Relaxed crystal structures

YPt (Pnma), relaxed in r2SCAN:
{"group": "Pnma", "cell": {"a": 7.073, "b": 4.492, "c": 5.557}, "sites": [["Y", "4c", 0.1825, 0.25, 0.1405], ["Pt", "4c", 0.0433, 0.25, 0.6535]]}

YPt (Pnma), relaxed in PBEsol:
{"group": "Pnma", "cell": {"a": 6.957, "b": 4.475, "c": 5.505}, "sites": [["Y", "4c", 0.1818, 0.25, 0.1408], ["Pt", "4c", 0.0426, 0.25, 0.6529]]}

BaYPt2 (Pmmn), relaxed in r2SCAN:
{"group": "Pmmn", "origin": 2, "cell": {"a": 4.025, "b": 4.423, "c": 11.714}, "sites": [["Y", "2a", 0.25, 0.25, 0.0982], ["Pt", "2a", 0.25, 0.25, 0.8596], ["Pt", "2b", 0.25, 0.75, 0.7102], ["Ba", "2b", 0.25, 0.75, 0.3767]]}

SrYPt2 (Pmmn), relaxed in r2SCAN:
{"group": "Pmmn", "origin": 2, "cell": {"a": 3.966, "b": 4.429, "c": 11.071}, "sites": [["Y", "2a", 0.25, 0.25, 0.1043], ["Pt", "2a", 0.25, 0.25, 0.8499], ["Pt", "2b", 0.25, 0.75, 0.6942], ["Sr", "2b", 0.25, 0.75, 0.3851]]}

KYPt2 (Pmmn), relaxed in r2SCAN:
{"group": "Pmmn", "origin": 2, "cell": {"a": 3.996, "b": 4.431, "c": 11.428}, "sites": [["Y", "2a", 0.25, 0.25, 0.1019], ["Pt", "2a", 0.25, 0.25, 0.8563], ["Pt", "2b", 0.25, 0.75, 0.721], ["K", "2b", 0.25, 0.75, 0.3929]]}

BaY3Pt4 (Pmn21), relaxed in r2SCAN:
{"group": "Pmn2_1", "cell": {"a": 4.498, "b": 14.928, "c": 5.677}, "sites": [["Ba", "2a", 0, 0.0392, 0], ["Y", "2a", 0, 0.2983, 0.2133], ["Y", "2a", 0, 0.532, -0.0065], ["Y", "2a", 0, 0.7667, 0.2198], ["Pt", "2a", 0, 0.1369, 0.5104], ["Pt", "2a", 0, 0.3625, 0.7004], ["Pt", "2a", 0, 0.5957, 0.5082], ["Pt", "2a", 0, 0.8239, 0.7065]]}

BaY4Pt5 (Pnma), relaxed in r2SCAN:
{"group": "Pnma", "cell": {"a": 36.834, "b": 4.51, "c": 5.644}, "sites": [["Ba", "4c", 0.2343, 0.25, 0.1432], ["Y", "4c", 0.1292, 0.25, 0.3568], ["Y", "4c", 0.0345, 0.25, 0.1388], ["Y", "4c", 0.9396, 0.25, 0.3621], ["Y", "4c", 0.8447, 0.25, 0.1364], ["Pt", "4c", 0.1944, 0.25, 0.6545], ["Pt", "4c", 0.103, 0.25, 0.8445], ["Pt", "4c", 0.0082, 0.25, 0.6532], ["Pt", "4c", 0.9137, 0.25, 0.8478], ["Pt", "4c", 0.8212, 0.25, 0.6494]]}
